Relaxed structures from a DFT study of a free-standing (010) film of 6 cation layers cut from polar orthorhombic (Pca21) HfO2; polar axis c, with 2 H2O taken up on each face per 26 Å² cell

They can include metastable forms, forms that only their symmetry keeps from distorting, and reference structures, such as a clean host or a free molecule. Many lattices were held, and may come from another functional. Learned potentials proposed many of the starting structures, and made any amorphous part.

A film (8 H, 12 Hf and 28 O atoms), relaxed in r2SCAN+rVV10:
48
Lattice="5.0381 0 0 0 5.2247 0 0 0 30.4" pbc="T T F"
H 4.799 3.637 6.997
H 2.281 4.214 6.997
O 3.934 3.26 7.24
O 1.414 4.589 7.24
H 4.127 0.45 7.263
H 1.607 2.179 7.264
O 4.27 0.636 8.195
O 1.75 1.989 8.195
Hf 1.164 0.151 9.054
Hf 3.683 2.475 9.054
O 4.983 3.851 9.977
O 2.464 4 9.977
O 2.439 1.274 10.42
O 4.958 1.352 10.42
Hf 1.214 2.786 11.353
Hf 3.733 5.065 11.353
O 3.081 3.286 12.307
O 0.562 4.564 12.307
O 3.084 0.676 13.082
O 0.565 1.949 13.082
Hf 1.224 0.179 14.039
Hf 3.743 2.446 14.039
O 5.001 3.858 14.987
O 2.482 3.992 14.987
O 5.001 1.245 15.413
O 2.482 1.38 15.413
Hf 1.224 2.792 16.361
Hf 3.743 5.058 16.361
O 3.083 3.289 17.318
O 0.564 4.561 17.318
O 3.081 0.673 18.092
O 0.561 1.952 18.092
Hf 1.214 0.173 19.047
Hf 3.733 2.453 19.047
O 2.439 3.887 19.98
O 4.958 3.964 19.98
O 4.983 1.239 20.423
O 2.464 1.387 20.422
Hf 1.164 2.763 21.346
Hf 3.683 5.087 21.346
O 4.269 3.249 22.204
O 1.75 4.602 22.204
H 4.126 3.062 23.137
H 1.606 4.793 23.135
O 3.933 0.648 23.16
O 1.414 1.977 23.16
H 4.799 1.024 23.403
H 2.281 1.602 23.403

A film (8 H, 12 Hf and 28 O atoms), relaxed in r2SCAN+rVV10:
48
Lattice="5.0381 0 0 0 5.2247 0 0 0 30.5" pbc="T T F"
H 4.82 3.622 6.998
H 2.302 4.201 6.998
O 3.954 3.246 7.241
O 1.435 4.576 7.241
H 4.148 0.435 7.264
H 1.627 2.166 7.266
O 4.29 0.622 8.197
O 1.771 1.976 8.198
Hf 1.186 0.137 9.055
Hf 3.705 2.461 9.055
O 5.006 3.837 9.978
O 2.487 3.986 9.979
O 2.46 1.26 10.422
O 4.979 1.337 10.422
Hf 1.236 2.772 11.354
Hf 3.755 5.051 11.354
O 3.102 3.272 12.309
O 0.583 4.55 12.309
O 3.105 0.663 13.083
O 0.586 1.935 13.083
Hf 1.247 0.166 14.04
Hf 3.766 2.433 14.04
O 5.025 3.844 14.989
O 2.505 3.979 14.989
O 5.025 1.231 15.414
O 2.505 1.367 15.414
Hf 1.248 2.778 16.363
Hf 3.767 5.045 16.363
O 3.105 3.276 17.321
O 0.586 4.546 17.321
O 3.104 0.661 18.093
O 0.585 1.937 18.093
Hf 1.24 0.157 19.048
Hf 3.759 2.441 19.048
O 2.469 3.88 19.985
O 4.988 3.942 19.986
O 5.01 1.222 20.421
O 2.492 1.375 20.422
Hf 1.182 2.746 21.349
Hf 3.701 5.076 21.349
O 4.267 3.23 22.195
O 1.748 4.591 22.195
H 4.09 3.032 23.118
H 1.571 4.79 23.119
O 4.03 0.619 23.167
O 1.51 1.977 23.166
H 3.236 1.075 23.502
H 0.716 1.521 23.501

A film (8 H, 12 Hf and 28 O atoms), relaxed in r2SCAN+rVV10:
48
Lattice="5.0381 0 0 0 5.2247 0 0 0 30.4" pbc="T T F"
H 2.612 3.639 6.991
H 0.093 4.198 6.99
H 3.274 0.479 7.221
H 0.754 2.131 7.22
O 3.482 3.272 7.233
O 0.963 4.566 7.233
O 3.141 0.649 8.158
O 0.622 1.964 8.158
Hf 1.228 0.139 9.038
Hf 3.747 2.474 9.037
O 5.014 3.872 9.982
O 2.495 3.966 9.982
O 5.003 1.261 10.399
O 2.484 1.352 10.399
Hf 1.234 2.776 11.353
Hf 3.753 5.062 11.353
O 3.081 3.292 12.324
O 0.561 4.546 12.324
O 3.081 0.681 13.071
O 0.562 1.932 13.071
Hf 1.237 0.172 14.041
Hf 3.756 2.442 14.041
O 5.015 3.847 14.994
O 2.496 3.991 14.994
O 5.016 1.236 15.414
O 2.497 1.377 15.414
Hf 1.238 2.785 16.367
Hf 3.757 5.053 16.367
O 3.094 3.284 17.325
O 0.575 4.554 17.325
O 3.089 0.668 18.097
O 0.569 1.945 18.097
Hf 1.223 0.167 19.053
Hf 3.742 2.447 19.053
O 2.447 3.881 19.986
O 4.966 3.958 19.986
O 4.993 1.233 20.429
O 2.474 1.381 20.429
Hf 1.173 2.757 21.353
Hf 3.692 5.081 21.352
O 4.279 3.243 22.211
O 1.759 4.596 22.211
H 4.136 3.056 23.144
H 1.615 4.787 23.142
O 3.943 0.642 23.166
O 1.424 1.971 23.166
H 4.808 1.018 23.41
H 2.291 1.596 23.409
